Relaxed structures from a DFT study of these cases:
- an antiparallel bilayer of SnSe2 in AbC AcB stacking; under a vertical pressure of 4 GPa, sites lettered from the bottom, anions in capitals
- an antiparallel bilayer of SnSe2 midway between AbC AcB and AbC BaC stacking; under a vertical pressure of 4 GPa, sites lettered from the bottom, anions in capitals
- an antiparallel bilayer of SnSe2 in AbC CbA stacking; under a vertical pressure of 4 GPa, sites lettered from the bottom, anions in capitals
- an antiparallel bilayer of SnSe2 sliding from AbC AcB to AbC BaC stacking; under a vertical pressure of 4 GPa, sites lettered from the bottom, anions in capitals
- an antiparallel bilayer of SnSe2 with its upper layer shifted 1/6 of the cell's long diagonal from AbC CbA stacking; under a vertical pressure of 4 GPa, sites lettered from the bottom, anions in capitals
- an antiparallel bilayer of SnSe2 with its upper layer shifted 5/12 of the cell's long diagonal from AbC CbA stacking; under a vertical pressure of 4 GPa, sites lettered from the bottom, anions in capitals

They can include metastable forms, forms that only their symmetry keeps from distorting, and reference structures, such as a clean host or a free molecule. Many lattices were held, and may come from another functional.

A free-standing sheet (4 Se and 2 Sn atoms), relaxed in r2SCAN+rVV10 under a vertical pressure of 4 GPa:
6
Lattice="3.3045 -1.9078 0 3.3045 1.9078 0 0 0 24" pbc="T T F"
Se 0 0 7.184
Sn 2.203 0 8.735
Se 4.406 0 10.295
Se 4.406 0 13.705
Sn 2.203 0 15.265
Se 0 0 16.816

A free-standing sheet (4 Se and 2 Sn atoms), relaxed in r2SCAN+rVV10 with the layers' lateral shift held under a vertical pressure of 4 GPa:
6
Lattice="3.3045 -1.9078 0 3.3045 1.9078 0 0 0 24" pbc="T T F"
Se 0.037 0 7.37
Sn 2.218 0 8.922
Se 4.354 0 10.487
Se 5.547 0 13.515
Sn 3.289 0 15.078
Se 1.078 0 16.628

A free-standing sheet (4 Se and 2 Sn atoms), relaxed in r2SCAN+rVV10 under a vertical pressure of 4 GPa:
6
Lattice="3.3045 -1.9078 0 3.3045 1.9078 0 0 0 24" pbc="T T F"
Se 0 0 7.571
Sn 2.203 0 9.123
Se 4.406 0 10.683
Se 0 0 13.314
Sn 4.406 0 14.881
Se 2.203 0 16.428

A free-standing sheet (4 Se and 2 Sn atoms), relaxed in r2SCAN+rVV10 with the layers' lateral shift held under a vertical pressure of 4 GPa:
6
Lattice="3.3045 -1.9078 0 3.3045 1.9078 0 0 0 24" pbc="T T F"
Se 6.589 0 7.541
Sn 2.193 0 9.092
Se 4.436 0 10.655
Se 0.547 0 13.345
Sn 4.959 0 14.91
Se 2.755 0 16.458

A free-standing sheet (4 Se and 2 Sn atoms), relaxed in r2SCAN+rVV10 with the layers' lateral shift held under a vertical pressure of 4 GPa:
6
Lattice="3.3045 -1.9078 0 3.3045 1.9078 0 0 0 24" pbc="T T F"
Se 6.596 0 7.511
Sn 2.198 0 9.061
Se 4.424 0 10.625
Se 1.12 0 13.375
Sn 5.503 0 14.939
Se 3.291 0 16.489

A free-standing sheet (4 Se and 2 Sn atoms), relaxed in rev-vdW-DF2 under a vertical pressure of 4 GPa:
6
Lattice="3.3242 -1.9192 0 3.3242 1.9192 0 0 0 24" pbc="T T F"
Se 0 0 7.173
Sn 2.216 0 8.746
Se 4.432 0 10.329
Se 4.432 0 13.671
Sn 2.216 0 15.254
Se 0 0 16.827

A free-standing sheet (4 Se and 2 Sn atoms), relaxed in rev-vdW-DF2 with the layers' lateral shift held under a vertical pressure of 4 GPa:
6
Lattice="3.3242 -1.9192 0 3.3242 1.9192 0 0 0 24" pbc="T T F"
Se 0.062 0 7.412
Sn 2.237 0 8.985
Se 4.349 0 10.585
Se 5.599 0 13.421
Sn 3.3 0 15.014
Se 1.073 0 16.584

A free-standing sheet (4 Se and 2 Sn atoms), relaxed in rev-vdW-DF2 under a vertical pressure of 4 GPa:
6
Lattice="3.3242 -1.9192 0 3.3242 1.9192 0 0 0 24" pbc="T T F"
Se 0 0 7.61
Sn 2.216 0 9.182
Se 4.432 0 10.77
Se 0 0 13.221
Sn 4.432 0 14.825
Se 2.216 0 16.391

A free-standing sheet (4 Se and 2 Sn atoms), relaxed in rev-vdW-DF2 with the layers' lateral shift held under a vertical pressure of 4 GPa:
6
Lattice="3.3242 -1.9192 0 3.3242 1.9192 0 0 0 24" pbc="T T F"
Se 6.617 0 7.583
Sn 2.202 0 9.155
Se 4.478 0 10.749
Se 0.551 0 13.248
Sn 4.989 0 14.849
Se 2.77 0 16.416

A free-standing sheet (4 Se and 2 Sn atoms), relaxed in rev-vdW-DF2 with the layers' lateral shift held under a vertical pressure of 4 GPa:
6
Lattice="3.3242 -1.9192 0 3.3242 1.9192 0 0 0 24" pbc="T T F"
Se 6.625 0 7.551
Sn 2.209 0 9.121
Se 4.463 0 10.718
Se 1.139 0 13.282
Sn 5.533 0 14.879
Se 3.301 0 16.449

A free-standing sheet (4 Se and 2 Sn atoms), relaxed in optB86b-vdW under a vertical pressure of 4 GPa:
6
Lattice="3.3177 -1.9155 0 3.3177 1.9155 0 0 0 24" pbc="T T F"
Se 0 0 7.171
Sn 2.212 0 8.746
Se 4.424 0 10.329
Se 4.424 0 13.671
Sn 2.212 0 15.254
Se 0 0 16.829

A free-standing sheet (4 Se and 2 Sn atoms), relaxed in optB86b-vdW with the layers' lateral shift held under a vertical pressure of 4 GPa:
6
Lattice="3.3177 -1.9155 0 3.3177 1.9155 0 0 0 24" pbc="T T F"
Se 0.059 0 7.404
Sn 2.232 0 8.978
Se 4.344 0 10.576
Se 5.586 0 13.428
Sn 3.295 0 15.021
Se 1.072 0 16.592

A free-standing sheet (4 Se and 2 Sn atoms), relaxed in optB86b-vdW under a vertical pressure of 4 GPa:
6
Lattice="3.3177 -1.9155 0 3.3177 1.9155 0 0 0 24" pbc="T T F"
Se 0 0 7.604
Sn 2.212 0 9.177
Se 4.424 0 10.765
Se 0 0 13.227
Sn 4.424 0 14.83
Se 2.212 0 16.397

A free-standing sheet (4 Se and 2 Sn atoms), relaxed in optB86b-vdW with the layers' lateral shift held under a vertical pressure of 4 GPa:
6
Lattice="3.3177 -1.9155 0 3.3177 1.9155 0 0 0 24" pbc="T T F"
Se 6.605 0 7.577
Sn 2.198 0 9.15
Se 4.467 0 10.744
Se 0.55 0 13.254
Sn 4.98 0 14.854
Se 2.764 0 16.422

A free-standing sheet (4 Se and 2 Sn atoms), relaxed in optB86b-vdW with the layers' lateral shift held under a vertical pressure of 4 GPa:
6
Lattice="3.3177 -1.9155 0 3.3177 1.9155 0 0 0 24" pbc="T T F"
Se 6.613 0 7.543
Sn 2.205 0 9.115
Se 4.453 0 10.711
Se 1.135 0 13.289
Sn 5.522 0 14.885
Se 3.296 0 16.457

A free-standing sheet (4 Se and 2 Sn atoms), relaxed in LDA under a vertical pressure of 4 GPa:
6
Lattice="3.266 -1.8856 0 3.266 1.8856 0 0 0 24" pbc="T T F"
Se 0 0 7.233
Sn 2.177 0 8.789
Se 4.355 0 10.355
Se 4.355 0 13.645
Sn 2.177 0 15.211
Se 0 0 16.767

A free-standing sheet (4 Se and 2 Sn atoms), relaxed in LDA with the layers' lateral shift held under a vertical pressure of 4 GPa:
6
Lattice="3.266 -1.8856 0 3.266 1.8856 0 0 0 24" pbc="T T F"
Se 0.059 0 7.475
Sn 2.197 0 9.031
Se 4.275 0 10.615
Se 5.498 0 13.391
Sn 3.244 0 14.968
Se 1.056 0 16.52

A free-standing sheet (4 Se and 2 Sn atoms), relaxed in LDA under a vertical pressure of 4 GPa:
6
Lattice="3.266 -1.8856 0 3.266 1.8856 0 0 0 24" pbc="T T F"
Se 0 0 7.682
Sn 2.177 0 9.237
Se 4.355 0 10.811
Se 0 0 13.179
Sn 4.355 0 14.772
Se 2.177 0 16.319

A free-standing sheet (4 Se and 2 Sn atoms), relaxed in LDA with the layers' lateral shift held under a vertical pressure of 4 GPa:
6
Lattice="3.266 -1.8856 0 3.266 1.8856 0 0 0 24" pbc="T T F"
Se 6.499 0 7.656
Sn 2.163 0 9.21
Se 4.401 0 10.792
Se 0.544 0 13.205
Sn 4.902 0 14.794
Se 2.719 0 16.343

A free-standing sheet (4 Se and 2 Sn atoms), relaxed in LDA with the layers' lateral shift held under a vertical pressure of 4 GPa:
6
Lattice="3.266 -1.8856 0 3.266 1.8856 0 0 0 24" pbc="T T F"
Se 6.506 0 7.631
Sn 2.169 0 9.183
Se 4.389 0 10.77
Se 1.123 0 13.23
Sn 5.435 0 14.817
Se 3.24 0 16.369

A free-standing sheet (4 Se and 2 Sn atoms), relaxed in r2SCAN+rVV10 with the layers' lateral shift held under a vertical pressure of 4 GPa:
6
Lattice="3.3045 -1.9078 0 3.3045 1.9078 0 0 0 24" pbc="T T F"
Se 3.293 1.881 7.456
Sn 2.2 -0.012 9.006
Se 4.42 0.039 10.571
Se 1.115 0.438 13.429
Sn 5.505 0.489 14.994
Se 3.293 0.504 16.544
